Relaxed structures: Si0.625Ge0.375/Si0.78125Ge0.125Sn0.09375 on Si0.5Ge0.5(110)

Each layer is strained to the substrate's lattice, and an alloy is one quasirandom cell.

Bulk Si0.625Ge0.375, strained in its (110) plane (12 Ge and 20 Si atoms), relaxed in r2SCAN+rVV10:
32
Lattice="7.8362 0 0 0 11.082 0 0 0 7.7626" pbc="T T T"
Si 3.916 0.024 0.999
Si 0.004 0.05 0.979
Si 1.951 4.165 0.974
Si 5.883 4.186 1.007
Si 3.918 5.507 0.998
Si 7.834 5.533 0.978
Ge 1.953 9.73 1.008
Ge 5.885 9.735 0.952
Si 3.925 1.423 2.887
Si 7.83 1.425 2.887
Si 1.955 2.767 2.9
Si 5.882 2.773 2.896
Si 0.023 6.913 2.885
Si 3.894 6.911 2.885
Si 1.955 8.261 2.894
Ge 5.881 8.282 2.921
Ge 7.815 0.027 4.844
Si 1.95 4.113 4.848
Si 5.884 4.134 4.817
Ge 0.003 5.526 4.843
Ge 3.913 5.498 4.821
Ge 1.952 9.67 4.816
Ge 3.942 11.08 4.823
Si 5.887 9.678 4.868
Si 0.025 1.406 6.817
Ge 3.891 1.405 6.818
Si 1.933 2.793 6.802
Ge 5.903 2.8 6.807
Ge 3.949 6.908 6.818
Si 7.808 6.908 6.817
Ge 1.933 8.286 6.809
Si 5.903 8.31 6.783

Bulk Si0.78125Ge0.125Sn0.09375, strained in its (110) plane (4 Ge, 25 Si and 3 Sn atoms), relaxed in r2SCAN+rVV10:
32
Lattice="7.8362 0 0 0 11.082 0 0 0 7.8738" pbc="T T T"
Si 1.963 4.259 0.821
Si 5.866 9.747 0.825
Si 0.014 10.984 0.821
Si 3.919 0.003 0.94
Ge 5.861 4.205 0.939
Si 0.024 5.574 0.943
Si 3.884 5.594 0.929
Si 1.978 9.663 0.957
Si 3.995 1.29 2.93
Sn 2.048 2.879 2.939
Si 3.803 6.858 2.933
Si 1.95 8.307 2.95
Sn 5.889 8.32 2.942
Sn 7.756 1.237 2.957
Ge 5.779 2.843 2.973
Si 0.117 6.826 2.955
Si 1.959 9.634 4.95
Si 5.88 4.176 4.965
Si 0 5.549 4.965
Ge 3.911 5.573 4.982
Ge 3.913 11.078 4.963
Si 1.943 4.229 5.072
Si 5.887 9.717 5.075
Si 0.019 10.974 5.089
Si 0.024 1.401 6.891
Si 3.9 1.43 6.91
Si 1.956 2.774 6.893
Si 5.882 2.754 6.872
Si 3.926 6.979 6.914
Si 7.825 6.96 6.891
Si 1.974 8.289 6.895
Si 5.862 8.288 6.897

A superlattice of the two layers (32 Ge, 90 Si and 6 Sn atoms), relaxed in r2SCAN:
128
Lattice="7.8362 0 0 0 11.082 0 0 0 31.2727" pbc="T T T"
Si 3.914 0.059 0.933
Si 5.882 4.165 0.933
Si 0.002 5.524 0.93
Si 3.917 5.515 0.947
Ge 1.956 9.728 0.921
Si 0.004 0.059 0.978
Si 1.955 4.163 0.992
Ge 5.88 9.756 0.966
Si 0.021 6.915 2.839
Si 3.897 6.909 2.85
Si 1.959 8.267 2.833
Si 3.922 1.428 2.852
Si 7.833 1.431 2.878
Si 1.956 2.773 2.906
Si 5.88 2.78 2.854
Ge 5.878 8.288 2.915
Ge 3.944 0 4.791
Ge 7.814 0.03 4.826
Si 1.95 4.12 4.837
Si 5.885 4.138 4.78
Ge 0.004 5.536 4.811
Ge 3.913 5.503 4.793
Ge 1.952 9.67 4.772
Si 5.888 9.68 4.857
Si 0.027 1.408 6.794
Ge 3.89 1.408 6.792
Si 1.933 2.799 6.782
Ge 5.904 2.805 6.777
Ge 3.951 6.913 6.792
Si 7.806 6.913 6.793
Ge 1.934 8.291 6.78
Si 5.903 8.314 6.765
Si 3.916 0.029 8.743
Si 0.005 0.052 8.712
Si 1.952 4.174 8.705
Si 5.883 4.192 8.743
Si 3.918 5.513 8.736
Si 7.835 5.54 8.722
Ge 5.885 9.739 8.691
Ge 1.954 9.728 8.757
Si 3.925 1.434 10.631
Si 7.831 1.436 10.605
Si 1.954 2.775 10.617
Si 5.884 2.782 10.635
Si 0.022 6.911 10.641
Si 3.896 6.907 10.632
Si 1.955 8.259 10.656
Ge 5.88 8.283 10.654
Ge 3.94 0.009 12.573
Ge 7.816 0.043 12.555
Si 1.947 4.108 12.56
Si 5.889 4.122 12.574
Ge 0.004 5.53 12.613
Ge 3.914 5.485 12.568
Ge 1.949 9.68 12.579
Si 5.889 9.696 12.581
Si 0.039 1.392 14.537
Si 1.935 2.79 14.498
Ge 3.956 6.933 14.538
Si 5.893 8.323 14.479
Ge 3.879 1.391 14.596
Ge 5.902 2.772 14.564
Si 7.803 6.942 14.582
Ge 1.947 8.302 14.594
Si 1.956 4.264 16.324
Si 5.872 9.728 16.336
Si 0.016 10.976 16.345
Ge 5.862 4.229 16.541
Si 0.022 5.584 16.515
Si 3.881 5.587 16.502
Si 3.923 11.049 16.532
Si 1.974 9.665 16.566
Sn 7.755 1.231 18.488
Si 3.998 1.286 18.491
Ge 5.781 2.837 18.543
Sn 2.047 2.875 18.452
Si 0.122 6.822 18.524
Si 3.795 6.86 18.492
Si 1.944 8.305 18.534
Sn 5.892 8.31 18.47
Si 5.88 4.172 20.528
Si 0.001 5.539 20.522
Ge 3.91 5.568 20.534
Si 1.957 9.635 20.517
Ge 3.911 11.075 20.52
Si 1.944 4.217 20.606
Si 5.886 9.712 20.611
Si 0.016 10.973 20.633
Si 0.022 1.398 22.44
Si 5.881 2.75 22.428
Si 1.956 2.769 22.439
Si 7.826 6.953 22.441
Si 1.972 8.285 22.449
Si 5.863 8.284 22.441
Si 3.901 1.427 22.461
Si 3.924 6.974 22.465
Si 5.867 9.743 24.248
Si 1.963 4.247 24.254
Si 0.012 10.986 24.251
Ge 5.862 4.2 24.365
Si 0.026 5.567 24.361
Si 3.883 5.587 24.352
Si 1.975 9.665 24.371
Si 3.919 11.08 24.358
Si 3.997 1.279 26.346
Si 3.798 6.862 26.346
Sn 7.755 1.226 26.404
Ge 5.777 2.835 26.396
Sn 2.049 2.87 26.387
Si 0.121 6.827 26.36
Si 1.948 8.31 26.351
Sn 5.89 8.317 26.372
Si 1.959 9.623 28.349
Si 5.877 4.187 28.37
Si 0.001 5.546 28.359
Ge 3.91 5.586 28.395
Ge 3.915 11.068 28.375
Si 1.946 4.234 28.524
Si 5.884 9.698 28.524
Si 0.016 10.958 28.543
Si 0.012 1.412 30.332
Si 3.909 1.444 30.296
Si 5.885 2.779 30.279
Si 7.828 6.928 30.289
Si 1.962 8.272 30.274
Si 1.953 2.781 30.358
Si 3.922 6.954 30.355
Si 5.872 8.277 30.363
